Relaxed structures from a DFT study of N on O's site in amorphous Ga-Zn oxide (Ga:Zn = 1:1)

They can include metastable forms and reference structures, such as a clean host or a free molecule. Learned potentials proposed many of the starting structures, and made any amorphous part.

A periodic cell (Ga36NO89Zn36, charge +1), relaxed in r2SCAN:
162
Lattice="12.6629 0 0 0 12.6629 0 0 0 12.6629" pbc="T T T"
Ga 1.373 5.168 0.126
Zn 4.128 6.555 0.116
O 12.13 12.037 0.072
Ga 0.674 10.628 0.238
O 9.329 0.741 0.403
O 6.629 1.529 0.35
Ga 3.668 9.822 0.436
O 2.424 11.162 0.364
Zn 7.632 12.436 0.365
Zn 2.313 0.435 0.46
O 3.611 1.865 0.488
Ga 12.396 7.868 0.938
O 7.985 3.769 1.015
Ga 10.943 0.351 1.162
O 11.922 1.935 1.248
O 0.461 4.144 1.418
O 8.873 6.407 1.411
Ga 9.552 4.642 1.506
Ga 7.027 6.492 1.592
O 0.503 9.43 1.617
Ga 7.746 9.557 1.666
O 7.116 11.256 1.775
Zn 6.899 2.571 2.1
O 4.146 6.547 2.116
O 6.541 8.214 2.133
O 1.471 0.581 2.227
O 11.623 6.85 2.212
O 3.781 9.403 2.193
Ga 3.841 2.213 2.278
O 5.168 3.427 2.416
Ga 0.696 2.339 2.465
O 9.363 9.214 2.552
O 10.475 12.224 2.746
O 4.342 0.521 2.931
Zn 12.291 5.164 2.914
Ga 4.84 8.084 2.879
O 2.403 3.023 3.033
O 10.503 4.266 2.981
O 6.46 5.541 3.033
Zn 1.897 9.399 2.965
Ga 4.62 5.048 3.107
Zn 10.007 7.342 3.123
Zn 6.089 12.244 3.151
O 7.335 1.216 3.487
Ga 10.13 10.56 3.533
Ga 2.66 12.636 3.505
Zn 9.109 0.431 3.891
O 2.535 10.874 4.075
O 0.034 2.543 4.206
O 8.724 6.652 4.351
O 1.393 8.185 4.374
Ga 7.558 5.316 4.491
Zn 10.182 3.298 4.65
O 3.625 5.199 4.642
O 11.547 10.133 4.604
O 8.14 3.598 4.673
O 0.638 5.315 4.688
O 4.779 8.279 4.697
O 5.907 11.09 4.675
O 8.835 11.283 4.679
Zn 1.751 3.586 4.819
Zn 4.242 10.213 4.946
Zn 2.289 6.587 5.027
Ga 7.032 2.198 5.101
O 11.132 7.333 5.072
Ga 12.462 8.612 5.125
O 2.367 0.63 5.199
Zn 12.393 1.079 5.312
O 10.304 1.358 5.281
O 5.364 2.68 5.549
Ga 7.412 10.619 5.642
O 6.312 5.819 5.783
Ga 11.9 5.757 5.801
Zn 1.798 11.467 5.838
O 7.56 8.78 5.944
Zn 3.868 1.518 5.962
Zn 9.198 7.557 5.971
Ga 6.052 7.667 5.954
O 10.756 4.377 6.146
Zn 4.503 4.371 6.197
O 7.738 1.002 6.367
O 0.105 12.194 6.365
O 2.756 3.176 6.477
Zn 11.368 10.786 6.491
O 3.241 10.415 6.715
Ga 9.545 0.738 6.861
O 2.395 7.025 6.944
O 12.489 9.158 6.958
O 4.735 0.275 7.224
O 7.035 11.129 7.409
O 9.976 11.682 7.37
Zn 7.033 4.957 7.492
O 5.212 8.097 7.549
Ga 6.529 0.246 7.598
O 11.688 6.297 7.562
Zn 3.235 8.643 7.561
Ga 10.008 5.023 7.742
O 8.523 3.893 7.833
N 9.076 6.76 7.768
Ga 3.885 11.528 8.041
Ga 1.826 3.045 8.055
O 5.228 4.574 8.058
O 7.597 6.722 8.074
Zn 0.6 0.044 8.184
O 0.339 1.989 8.177
Ga 12.203 7.904 8.271
O 1.119 4.661 8.388
Zn 6.565 9.391 8.373
Ga 2.078 6.21 8.526
O 9.81 1.37 8.622
Zn 5.044 6.47 8.831
O 2.454 12.404 8.795
O 6.58 1.516 8.947
Zn 8.238 2.488 9.104
Zn 5.223 2.882 9.056
Zn 11.409 2.39 9.224
O 5.028 10.684 9.26
Zn 10.25 11.984 9.258
O 3.144 2.642 9.423
Ga 9.233 7.744 9.351
O 10.767 4.43 9.468
O 0.675 7.067 9.523
O 10.928 8.55 9.461
O 2.812 8.867 9.451
O 12.149 12.188 9.62
O 3.401 5.891 9.716
O 7.945 8.989 9.713
Zn 12.58 5.171 9.829
Ga 2.827 0.927 10.128
O 5.555 7.72 10.223
Ga 4.274 8.974 10.501
Zn 3.453 4.268 10.748
O 10.101 10.914 10.847
Ga 5.525 11.641 10.793
O 4.486 0.506 10.911
O 8.256 3.539 10.891
Ga 9.63 4.796 10.9
O 9.031 6.57 10.891
Zn 1.598 8.112 10.977
Ga 11.351 9.598 10.966
O 5.296 3.402 11.083
Zn 8.322 10.318 11.092
Ga 12.432 0.393 11.171
O 11.468 1.976 11.162
O 7.253 11.897 11.185
O 0.486 9.757 11.287
O 1.534 0.885 11.397
O 0.483 4.246 11.428
Zn 7.021 7.704 11.352
O 4.95 10.229 11.84
Zn 6.733 4.384 11.984
Ga 5.092 1.848 12.09
O 3.364 8.248 12.113
Zn 8.578 2.293 12.371
Ga 11.989 3.224 12.51
O 10.472 4.396 12.534
O 3.15 4.933 12.521
O 11.069 8.504 12.458
O 6.257 6.173 12.594
O 0.938 6.938 12.593
Zn 9.485 7.565 12.641
O 8.018 8.934 12.561

A periodic cell (Ga36NO89Zn36, charge +1), relaxed in HSE06:
162
Lattice="12.6629 0 0 0 12.6629 0 0 0 12.6629" pbc="T T T"
Ga 1.358 5.17 0.126
Zn 4.117 6.55 0.127
O 12.131 12.039 0.073
Ga 0.664 10.627 0.243
O 6.63 1.535 0.346
O 9.336 0.739 0.396
Ga 3.652 9.816 0.432
O 2.412 11.152 0.369
Zn 7.633 12.441 0.362
Zn 2.329 0.428 0.454
O 3.625 1.862 0.484
Ga 12.391 7.867 0.945
O 7.985 3.768 1.021
Ga 10.943 0.352 1.161
O 11.929 1.93 1.248
O 0.456 4.142 1.417
O 8.867 6.402 1.41
Ga 9.546 4.643 1.509
Ga 7.023 6.494 1.587
O 0.498 9.428 1.616
Ga 7.746 9.556 1.661
O 7.119 11.252 1.769
Zn 6.887 2.575 2.101
O 4.163 6.547 2.12
O 6.544 8.213 2.129
O 1.489 0.586 2.22
O 11.619 6.852 2.216
O 3.774 9.386 2.181
Ga 3.838 2.216 2.271
O 5.159 3.43 2.425
Ga 0.702 2.332 2.462
O 9.359 9.222 2.55
O 10.473 12.224 2.742
O 4.345 0.524 2.913
Zn 12.281 5.16 2.913
Ga 4.846 8.088 2.873
O 2.402 3.024 3.022
O 10.492 4.261 2.98
O 6.463 5.537 3.024
Zn 1.892 9.394 2.971
Ga 4.622 5.051 3.113
Zn 9.999 7.347 3.121
Zn 6.093 12.243 3.149
O 7.337 1.224 3.492
Ga 10.127 10.563 3.53
Ga 2.672 12.636 3.494
Zn 9.108 0.425 3.898
O 2.544 10.877 4.063
O 0.051 2.525 4.199
O 8.73 6.645 4.356
O 1.378 8.184 4.379
Ga 7.551 5.327 4.485
O 3.63 5.208 4.641
O 11.536 10.126 4.602
Zn 10.149 3.321 4.665
O 8.121 3.609 4.683
O 0.626 5.309 4.699
O 4.798 8.293 4.684
O 5.912 11.1 4.681
O 8.833 11.278 4.675
Zn 1.742 3.571 4.814
Zn 4.247 10.218 4.946
Zn 2.269 6.579 5.04
Ga 7.032 2.197 5.104
O 11.131 7.33 5.084
Ga 12.45 8.611 5.129
O 2.394 0.626 5.183
Zn 12.358 1.076 5.307
O 10.293 1.367 5.287
O 5.37 2.678 5.552
Ga 7.413 10.621 5.642
O 6.317 5.835 5.774
Ga 11.893 5.758 5.809
Zn 1.814 11.481 5.823
Ga 6.052 7.677 5.949
O 7.559 8.785 5.944
Zn 3.875 1.517 5.97
Zn 9.193 7.554 5.977
Zn 4.495 4.361 6.195
O 10.749 4.385 6.154
O 7.739 1.006 6.37
O 0.12 12.2 6.363
O 2.749 3.171 6.479
Zn 11.385 10.793 6.487
O 3.246 10.424 6.717
Ga 9.541 0.738 6.865
O 2.398 7.029 6.953
O 12.477 9.148 6.959
O 4.742 0.271 7.227
O 7.044 11.136 7.405
O 9.991 11.692 7.365
Zn 7.033 4.956 7.476
O 5.216 8.102 7.541
Ga 6.532 0.248 7.596
O 11.692 6.292 7.569
Zn 3.237 8.65 7.564
Ga 10.002 5.027 7.75
O 8.523 3.899 7.836
N 9.064 6.754 7.778
Ga 3.889 11.531 8.041
Ga 1.83 3.049 8.059
O 5.235 4.575 8.052
O 7.616 6.707 8.066
Zn 0.607 0.055 8.186
O 0.348 1.997 8.187
Ga 12.201 7.898 8.271
O 1.137 4.662 8.404
Zn 6.568 9.396 8.374
Ga 2.079 6.216 8.531
O 9.811 1.371 8.619
Zn 5.045 6.479 8.823
O 2.465 12.412 8.791
O 6.584 1.519 8.938
Zn 8.242 2.491 9.102
Zn 5.225 2.887 9.057
Zn 11.411 2.382 9.232
O 5.032 10.695 9.255
Zn 10.264 11.988 9.255
O 3.146 2.638 9.422
Ga 9.242 7.737 9.354
O 10.763 4.433 9.471
O 0.678 7.071 9.519
O 10.933 8.532 9.469
O 2.815 8.872 9.454
O 12.154 12.209 9.625
O 3.408 5.892 9.704
O 7.95 8.973 9.71
Zn 12.578 5.173 9.823
Ga 2.835 0.928 10.125
O 5.555 7.731 10.218
Ga 4.268 8.965 10.507
Zn 3.458 4.277 10.746
O 10.103 10.895 10.83
Ga 5.515 11.634 10.793
O 4.491 0.506 10.91
O 8.261 3.54 10.895
Ga 9.632 4.79 10.903
O 9.037 6.562 10.892
Zn 1.592 8.119 10.978
Ga 11.346 9.584 10.972
O 5.295 3.401 11.085
Zn 8.322 10.308 11.083
Ga 12.445 0.397 11.179
O 11.486 1.977 11.169
O 7.238 11.874 11.197
Zn 7.025 7.693 11.342
O 0.474 9.757 11.296
O 1.547 0.874 11.393
O 0.461 4.26 11.437
O 4.919 10.233 11.831
Zn 6.736 4.38 11.984
Ga 5.097 1.846 12.085
O 3.361 8.243 12.113
Zn 8.578 2.299 12.387
Ga 11.987 3.226 12.518
O 10.46 4.381 12.539
O 3.131 4.938 12.514
O 11.068 8.495 12.461
O 6.263 6.172 12.592
O 0.934 6.939 12.607
Zn 9.48 7.562 12.639
O 8.016 8.929 12.561

A periodic cell (Ga36NO89Zn36, net moment 1 μB), relaxed in r2SCAN:
162
Lattice="12.6629 0 0 0 12.6629 0 0 0 12.6629" pbc="T T T"
Zn 4.126 6.534 0.011
Ga 1.294 5.176 0.082
O 12.027 12.04 0.063
O 0.95 6.983 0.171
Ga 0.584 10.675 0.332
O 6.539 1.55 0.394
Ga 3.626 9.933 0.433
Zn 7.643 12.47 0.396
Zn 2.334 0.491 0.457
O 9.254 0.874 0.471
O 3.527 2.005 0.536
O 2.324 11.206 0.522
Ga 10.872 0.406 1.149
Ga 12.309 7.896 1.079
O 11.898 1.952 1.226
O 7.967 3.776 1.278
O 0.445 4.164 1.419
O 8.852 6.364 1.391
Ga 6.982 6.329 1.484
Ga 9.548 4.59 1.608
Ga 7.706 9.496 1.554
O 0.403 9.476 1.707
O 7.082 11.199 1.717
O 4.145 6.495 2.019
O 6.547 8.117 2.024
O 3.767 9.332 2.125
O 1.416 0.615 2.19
Zn 6.852 2.55 2.206
Ga 3.804 2.234 2.344
Ga 0.657 2.36 2.441
O 5.132 3.451 2.413
O 11.579 6.877 2.365
O 9.322 9.194 2.495
O 10.48 12.207 2.723
Ga 4.868 8.028 2.788
O 4.299 0.494 2.871
O 10.56 4.222 3.04
Zn 12.29 5.173 2.995
Zn 9.834 7.321 3.031
Zn 1.896 9.343 2.952
O 2.349 3.042 3.079
Ga 4.616 5.06 3.112
O 6.433 5.625 3.121
Zn 6.068 12.214 3.101
Ga 2.603 12.614 3.431
O 7.299 1.142 3.518
Ga 10.132 10.523 3.478
Zn 9.089 0.405 3.858
O 2.515 10.856 3.988
O 12.598 2.491 4.175
O 1.392 8.102 4.341
O 8.891 6.397 4.369
Ga 7.542 5.245 4.567
O 4.796 8.249 4.607
O 11.514 10.031 4.578
O 5.953 10.992 4.572
O 8.876 11.259 4.641
Zn 10.144 3.283 4.688
O 8.088 3.508 4.732
O 3.722 5.257 4.684
O 0.634 5.247 4.794
Zn 1.605 3.435 4.861
Zn 4.25 10.231 4.858
Zn 2.291 6.522 5.046
O 2.284 0.627 5.108
Ga 12.476 8.544 5.123
Ga 6.974 2.093 5.172
Zn 12.278 1.025 5.272
O 10.213 1.322 5.305
O 5.254 2.574 5.343
O 11.197 7.247 5.302
Ga 7.46 10.519 5.541
O 7.682 8.668 5.701
Ga 6.098 7.693 5.832
Zn 1.781 11.469 5.779
Zn 3.825 1.398 5.939
Zn 9.24 7.434 5.944
Ga 11.945 5.688 5.991
O 6.554 5.896 6.012
Zn 4.419 4.204 6.164
O 10.802 4.274 6.26
O 0.076 12.176 6.331
O 7.603 0.886 6.448
O 2.657 3.096 6.443
Zn 11.372 10.74 6.451
O 3.242 10.436 6.554
Ga 9.416 0.63 6.854
O 12.583 9.18 6.932
O 2.466 7.044 6.953
O 4.619 0.147 7.158
O 7.138 10.971 7.297
O 9.981 11.61 7.35
O 5.348 8.179 7.445
Zn 3.355 8.668 7.374
Ga 9.808 4.728 7.744
N 9.387 6.603 7.709
Ga 6.368 12.628 7.692
O 8.279 3.764 7.826
Zn 6.829 5.003 7.823
O 12.077 6.212 7.778
O 5.073 4.222 7.945
Zn 0.565 0.112 8.127
O 0.272 2.076 8.11
Ga 1.834 3.018 8.066
Ga 3.734 11.367 8.134
Ga 12.433 7.961 8.289
Zn 6.565 9.518 8.515
O 9.73 1.291 8.605
Ga 2.289 6.307 8.595
O 1.524 4.662 8.773
O 2.385 12.466 8.771
Zn 5.272 6.848 8.941
O 6.523 1.264 9.044
Zn 5.152 2.613 8.964
Zn 8.125 2.329 9.135
O 3.123 9.677 9.067
O 5.366 11.226 9.11
Zn 11.339 2.275 9.207
Zn 10.238 11.914 9.233
Ga 9.408 7.575 9.317
O 3.107 2.568 9.401
O 10.705 4.27 9.397
O 1.016 7.334 9.545
O 11.074 8.463 9.46
Zn 12.514 5.134 9.597
O 6.9 5.995 9.582
O 8.134 8.834 9.608
O 12.116 12.261 9.577
O 3.688 6.18 9.742
O 5.649 8.452 10.088
Ga 2.805 0.9 10.155
Zn 3.448 4.355 10.49
Ga 4.132 9.279 10.501
O 10.109 10.836 10.809
Ga 5.612 11.899 10.793
O 5.205 3.418 10.943
O 8.219 3.495 10.858
Ga 9.656 4.673 10.909
O 9.352 6.488 10.883
O 4.439 0.636 11.022
Zn 6.589 4.746 11.033
Ga 11.356 9.534 10.985
Zn 8.316 10.211 11.025
O 11.476 1.967 11.148
Zn 7.029 7.59 11.092
Ga 12.408 0.376 11.172
Zn 1.472 8.061 11.273
O 7.337 11.835 11.255
O 1.503 0.853 11.415
O 0.228 4.438 11.409
O 0.483 9.779 11.369
O 4.721 10.56 11.773
O 3.327 8.368 11.992
Ga 5.026 2.039 12.155
O 3.029 5.024 12.264
Zn 8.355 2.443 12.504
Ga 11.925 3.229 12.493
O 6.2 6.204 12.452
O 11.057 8.479 12.503
O 8 8.855 12.466
O 10.361 4.273 12.593
Zn 9.457 7.505 12.587

A periodic cell (Ga36NO89Zn36, net moment 1 μB), relaxed in HSE06:
162
Lattice="12.6629 0 0 0 12.6629 0 0 0 12.6629" pbc="T T T"
Zn 4.122 6.529 0.021
Ga 1.287 5.176 0.083
O 12.031 12.042 0.064
O 0.943 6.98 0.171
Ga 0.578 10.671 0.33
O 9.265 0.857 0.45
O 6.541 1.552 0.386
Ga 3.611 9.924 0.428
Zn 7.641 12.471 0.387
Zn 2.347 0.482 0.452
O 3.543 1.996 0.527
O 2.316 11.194 0.517
Ga 10.873 0.402 1.147
Ga 12.307 7.894 1.078
O 11.901 1.945 1.23
O 7.986 3.751 1.286
O 0.441 4.157 1.412
O 8.844 6.354 1.389
Ga 6.978 6.345 1.487
Ga 9.546 4.587 1.609
Ga 7.71 9.499 1.555
O 0.402 9.471 1.699
O 7.088 11.198 1.714
O 4.163 6.498 2.025
O 6.549 8.125 2.028
O 3.759 9.318 2.113
O 1.433 0.615 2.183
Zn 6.838 2.552 2.199
Ga 3.8 2.237 2.331
Ga 0.66 2.346 2.441
O 5.122 3.453 2.421
O 11.578 6.876 2.358
O 9.32 9.2 2.495
O 10.475 12.204 2.718
Ga 4.87 8.035 2.787
O 4.302 0.499 2.855
O 10.552 4.223 3.043
Zn 12.285 5.168 2.991
Zn 9.832 7.321 3.02
Zn 1.889 9.344 2.958
O 2.347 3.038 3.065
Ga 4.622 5.064 3.117
O 6.44 5.618 3.113
Zn 6.074 12.217 3.101
Ga 2.616 12.615 3.421
O 7.303 1.151 3.521
Ga 10.129 10.525 3.479
Zn 9.088 0.399 3.864
O 2.526 10.86 3.977
O 12.614 2.474 4.17
O 1.378 8.106 4.348
O 8.885 6.41 4.365
Ga 7.54 5.26 4.567
O 4.815 8.261 4.601
O 11.505 10.026 4.578
O 5.955 11.006 4.581
O 8.872 11.254 4.638
Zn 10.118 3.303 4.7
O 8.074 3.523 4.743
O 3.725 5.265 4.681
O 0.628 5.243 4.798
Zn 1.605 3.428 4.851
Zn 4.255 10.235 4.862
O 2.307 0.624 5.092
Zn 2.277 6.518 5.056
Ga 12.465 8.544 5.13
Ga 6.976 2.096 5.17
Zn 12.25 1.023 5.273
O 10.205 1.328 5.31
O 5.26 2.568 5.346
O 11.197 7.245 5.311
Ga 7.457 10.529 5.547
O 7.677 8.682 5.718
Ga 6.1 7.703 5.838
Zn 1.797 11.482 5.765
Zn 3.834 1.394 5.941
Zn 9.235 7.444 5.939
Ga 11.944 5.689 5.993
O 6.568 5.916 6.011
Zn 4.41 4.189 6.159
O 10.799 4.283 6.264
O 0.09 12.182 6.331
O 7.607 0.895 6.446
O 2.649 3.091 6.444
Zn 11.387 10.748 6.45
O 3.247 10.443 6.557
Ga 9.414 0.633 6.858
O 12.566 9.169 6.937
O 2.465 7.049 6.96
O 4.623 0.148 7.168
O 7.139 10.987 7.3
O 9.991 11.621 7.345
O 5.346 8.183 7.446
Zn 3.353 8.675 7.377
N 9.393 6.607 7.715
Ga 6.37 12.638 7.689
O 8.291 3.781 7.839
Ga 9.82 4.732 7.754
Zn 6.828 4.997 7.819
O 12.084 6.206 7.775
O 5.078 4.219 7.935
Zn 0.572 0.117 8.133
O 0.28 2.079 8.119
Ga 1.837 3.02 8.068
Ga 3.736 11.367 8.135
Ga 12.421 7.95 8.289
Zn 6.561 9.521 8.512
O 9.733 1.295 8.601
Ga 2.276 6.306 8.592
O 1.526 4.659 8.774
O 2.393 12.466 8.772
O 6.529 1.274 9.03
Zn 5.147 2.617 8.966
Zn 5.265 6.854 8.95
Zn 8.133 2.335 9.132
O 3.123 9.682 9.069
O 5.362 11.22 9.112
Zn 11.345 2.265 9.217
Zn 10.249 11.918 9.23
Ga 9.4 7.572 9.329
O 3.105 2.564 9.4
O 10.708 4.272 9.402
O 1.009 7.334 9.54
O 11.068 8.444 9.467
Zn 12.519 5.13 9.6
O 6.889 5.995 9.58
O 8.127 8.826 9.611
O 12.115 12.287 9.585
O 3.676 6.178 9.727
O 5.64 8.457 10.094
Ga 2.812 0.899 10.151
Zn 3.45 4.362 10.493
Ga 4.127 9.283 10.5
O 10.111 10.816 10.792
Ga 5.604 11.884 10.793
O 5.204 3.42 10.945
O 8.227 3.496 10.864
Ga 9.663 4.666 10.914
O 9.346 6.477 10.882
O 4.448 0.635 11.01
Zn 6.596 4.744 11.031
Ga 11.351 9.518 10.987
Zn 8.32 10.202 11.029
Zn 7.017 7.59 11.09
Ga 12.419 0.382 11.183
O 11.499 1.973 11.159
Zn 1.464 8.058 11.272
O 7.322 11.816 11.259
O 1.517 0.839 11.41
O 0.22 4.445 11.417
O 0.469 9.773 11.374
O 4.702 10.561 11.773
O 3.32 8.37 11.984
Ga 5.033 2.033 12.143
O 3.017 5.03 12.264
Zn 8.364 2.438 12.51
Ga 11.928 3.234 12.505
O 6.202 6.205 12.459
O 11.055 8.466 12.502
O 8.002 8.849 12.472
O 10.361 4.269 12.597
Zn 9.453 7.495 12.584

A periodic cell (Ga36NO89Zn36, charge -1), relaxed in r2SCAN:
162
Lattice="12.6629 0 0 0 12.6629 0 0 0 12.6629" pbc="T T T"
Zn 4.112 6.518 0.024
Ga 1.278 5.174 0.107
O 12.046 12.063 0.051
O 0.928 6.98 0.19
Ga 0.559 10.659 0.29
Zn 2.323 0.494 0.44
O 6.543 1.546 0.399
Ga 3.599 9.93 0.414
Zn 7.644 12.468 0.376
O 9.265 0.856 0.457
O 3.534 1.998 0.53
O 2.299 11.206 0.464
Ga 10.881 0.402 1.148
Ga 12.28 7.899 1.083
O 11.902 1.953 1.238
O 7.978 3.749 1.282
O 0.437 4.17 1.448
O 8.842 6.367 1.385
Ga 6.973 6.369 1.495
Ga 7.699 9.504 1.543
Ga 9.541 4.595 1.609
O 0.387 9.484 1.689
O 7.082 11.21 1.708
O 4.106 6.506 2.039
O 6.528 8.146 2.045
O 3.735 9.351 2.114
O 1.439 0.639 2.191
Zn 6.858 2.547 2.224
Ga 3.811 2.24 2.329
O 5.14 3.449 2.445
O 11.57 6.897 2.391
Ga 0.665 2.383 2.453
O 9.316 9.202 2.482
O 10.478 12.206 2.724
Ga 4.833 8.046 2.784
O 4.314 0.511 2.882
O 10.564 4.221 3.034
Zn 12.285 5.188 3.014
Zn 9.814 7.335 3.036
Zn 1.867 9.372 2.958
O 2.369 3.061 3.071
Ga 4.608 5.068 3.119
O 6.426 5.624 3.096
Zn 6.078 12.222 3.109
O 7.294 1.147 3.547
Ga 10.125 10.52 3.482
Ga 2.616 12.652 3.451
Zn 9.087 0.403 3.873
O 2.505 10.888 3.984
O 12.638 2.514 4.194
O 1.387 8.118 4.345
O 8.888 6.391 4.36
Ga 7.535 5.242 4.54
O 5.95 10.971 4.548
O 4.749 8.257 4.602
O 11.511 10.019 4.572
O 8.865 11.252 4.638
Zn 10.15 3.293 4.692
O 8.106 3.509 4.698
O 3.713 5.25 4.691
O 0.656 5.258 4.779
Zn 1.684 3.483 4.865
Zn 4.24 10.242 4.861
O 2.313 0.664 5.132
Zn 2.303 6.541 5.051
Ga 12.459 8.523 5.129
Ga 7.005 2.112 5.217
Zn 12.289 1.052 5.284
O 10.222 1.319 5.312
O 11.196 7.221 5.34
O 5.308 2.641 5.463
Ga 7.448 10.498 5.536
O 7.655 8.649 5.661
Ga 6.076 7.677 5.799
Zn 1.798 11.496 5.784
O 6.452 5.859 5.915
Zn 3.845 1.471 5.981
Ga 11.97 5.666 5.997
Zn 9.2 7.346 6.01
Zn 4.594 4.362 6.215
O 10.845 4.243 6.26
O 0.084 12.189 6.328
O 7.616 0.855 6.448
O 2.719 3.174 6.473
O 3.224 10.408 6.547
Zn 11.392 10.73 6.453
Ga 9.426 0.617 6.862
O 12.574 9.163 6.935
O 2.49 7.014 6.97
O 4.622 0.094 7.078
O 7.12 10.95 7.291
O 9.995 11.595 7.345
O 5.346 8.113 7.436
Zn 3.378 8.645 7.384
Ga 9.811 4.731 7.719
N 9.039 6.451 7.707
Ga 6.346 12.62 7.696
O 8.302 3.69 7.778
O 12.221 6.149 7.768
Zn 7.154 5.281 7.85
O 5.245 4.493 8.012
Zn 0.584 0.131 8.123
O 0.302 2.099 8.119
Ga 1.87 3.038 8.073
Ga 3.736 11.357 8.113
Ga 12.39 7.922 8.275
Zn 6.556 9.467 8.493
O 9.736 1.253 8.623
Ga 2.255 6.325 8.624
O 2.404 12.473 8.754
Zn 5.241 2.81 8.934
O 1.607 4.634 8.923
Zn 5.255 6.697 8.914
O 6.473 1.319 8.999
Zn 8.118 2.323 9.108
O 3.122 9.682 9.058
O 5.369 11.256 9.089
Zn 11.336 2.27 9.196
Ga 9.311 7.477 9.218
Zn 10.251 11.899 9.233
O 3.191 2.561 9.351
O 10.718 4.245 9.386
O 11.005 8.402 9.41
Zn 12.516 5.101 9.599
O 0.985 7.356 9.557
O 8.126 8.823 9.595
O 12.129 12.274 9.564
O 6.885 6.017 9.758
O 3.636 6.243 9.81
O 5.62 8.426 10.032
Ga 2.856 0.913 10.126
Zn 3.395 4.378 10.499
Ga 4.11 9.219 10.488
O 10.117 10.808 10.797
Ga 5.601 11.858 10.796
O 8.218 3.471 10.86
Ga 9.654 4.654 10.89
O 9.409 6.464 10.858
Ga 11.319 9.456 10.938
O 5.178 3.432 10.967
Zn 8.315 10.188 10.991
O 4.443 0.601 11.052
O 11.483 1.965 11.146
Zn 6.582 4.724 11.123
Zn 6.987 7.589 11.073
Ga 12.435 0.389 11.156
O 7.334 11.817 11.243
Zn 1.452 8.043 11.284
O 0.441 9.75 11.341
O 1.531 0.882 11.378
O 0.214 4.437 11.435
O 4.723 10.511 11.759
O 3.299 8.355 11.998
Ga 5.033 2.024 12.145
O 3.012 5.005 12.3
Zn 8.372 2.433 12.505
Ga 11.911 3.222 12.499
O 6.156 6.208 12.505
Zn 9.426 7.477 12.536
O 11.03 8.461 12.498
O 7.975 8.843 12.458
O 10.345 4.255 12.592
